Relaxed structures: Cu(111) on ZrO2(001) (tetragonal zirconia structure)

The metal film is strained to fit the substrate, and the learned potential PET-MAD placed it. DFT then relaxed the substrate's upper half and the film's two nearest planes, with the rest of the film rigid.

The substrate's slab alone (40 O and 20 Zr atoms), relaxed in r2SCAN+rVV10:
60
Lattice="3.5935 3.5935 0 -7.187 10.7805 0 0 0 29.0057" pbc="T T F"
O -1.832 3.592 5.5
O 1.761 3.592 5.5
O -1.832 7.185 5.5
O -5.426 10.779 5.5
O -1.832 10.779 5.5
Zr -0.037 3.592 6.444
Zr 3.556 3.592 6.444
Zr -3.631 7.185 6.444
Zr -0.037 7.185 6.444
Zr -3.631 10.779 6.444
O -0.031 1.795 7.387
O -0.031 5.389 7.387
O -3.624 8.982 7.387
O -0.031 8.982 7.387
O -3.624 12.576 7.387
O -1.819 3.592 8.101
O 1.775 3.592 8.101
O -1.818 7.186 8.101
O -5.412 10.779 8.101
O -1.819 10.779 8.101
Zr -1.796 5.389 9.085
Zr 1.798 5.389 9.085
Zr -5.389 8.983 9.085
Zr -1.796 8.983 9.085
Zr -5.389 12.576 9.085
O 0 1.797 10.118
O -3.594 5.39 10.118
O 0 5.39 10.118
O -3.593 8.984 10.118
O -3.593 12.577 10.118
O -1.798 3.593 10.73
O 1.796 3.593 10.73
O -1.798 7.187 10.73
O -5.391 10.78 10.73
O -1.798 10.78 10.73
Zr -0.001 3.588 11.728
Zr -3.595 7.181 11.728
Zr -0.001 7.181 11.728
Zr -3.595 10.775 11.728
Zr -3.595 14.368 11.728
O -0.005 1.791 12.699
O -0.005 5.385 12.699
O -3.599 8.978 12.699
O -0.005 8.978 12.699
O -3.599 12.572 12.699
O -1.808 3.587 13.439
O 1.786 3.587 13.439
O -1.808 7.181 13.439
O -5.401 10.774 13.439
O -1.808 10.774 13.439
Zr 1.777 1.791 14.374
Zr -1.816 5.384 14.374
Zr 1.777 5.384 14.374
Zr -5.41 8.978 14.374
Zr -1.816 8.978 14.374
O -0.018 1.79 15.314
O -0.018 5.384 15.314
O -3.611 8.977 15.314
O -0.018 8.977 15.314
O -3.611 12.571 15.314

The strained film alone (48 Cu atoms), relaxed in r2SCAN+rVV10:
48
Lattice="3.5935 3.5935 0 -7.187 10.7805 0 0 0 29.0057" pbc="T T F"
Cu -0.404 1.299 17.453
Cu 1.393 3.095 17.453
Cu -1.003 3.694 17.453
Cu 0.794 5.491 17.453
Cu -1.602 6.09 17.453
Cu -3.997 6.689 17.453
Cu 0.195 7.887 17.453
Cu -2.201 8.486 17.453
Cu -4.596 9.084 17.453
Cu -2.799 10.881 17.453
Cu -5.195 11.48 17.453
Cu -3.398 13.277 17.453
Cu 0.022 2.668 19.511
Cu 1.819 4.465 19.511
Cu -0.577 5.064 19.511
Cu -2.972 5.663 19.511
Cu 1.22 6.861 19.511
Cu -1.176 7.46 19.511
Cu -3.571 8.059 19.511
Cu -1.774 9.855 19.511
Cu -4.17 10.454 19.511
Cu -6.566 11.053 19.511
Cu -2.373 12.251 19.511
Cu -4.769 12.85 19.511
Cu 1.043 1.646 21.578
Cu -1.353 2.245 21.578
Cu 2.84 3.443 21.578
Cu 0.444 4.042 21.578
Cu -1.952 4.641 21.578
Cu -0.155 6.438 21.578
Cu -2.551 7.037 21.578
Cu -4.946 7.636 21.578
Cu -0.754 8.833 21.578
Cu -3.149 9.432 21.578
Cu -5.545 10.031 21.578
Cu -3.748 11.828 21.578
Cu -0.354 1.247 23.634
Cu 1.442 3.044 23.634
Cu -0.953 3.643 23.634
Cu 0.843 5.44 23.634
Cu -1.552 6.038 23.634
Cu -3.948 6.637 23.634
Cu 0.244 7.835 23.634
Cu -2.151 8.434 23.634
Cu -4.547 9.033 23.634
Cu -2.75 10.83 23.634
Cu -5.146 11.429 23.634
Cu -3.349 13.225 23.634
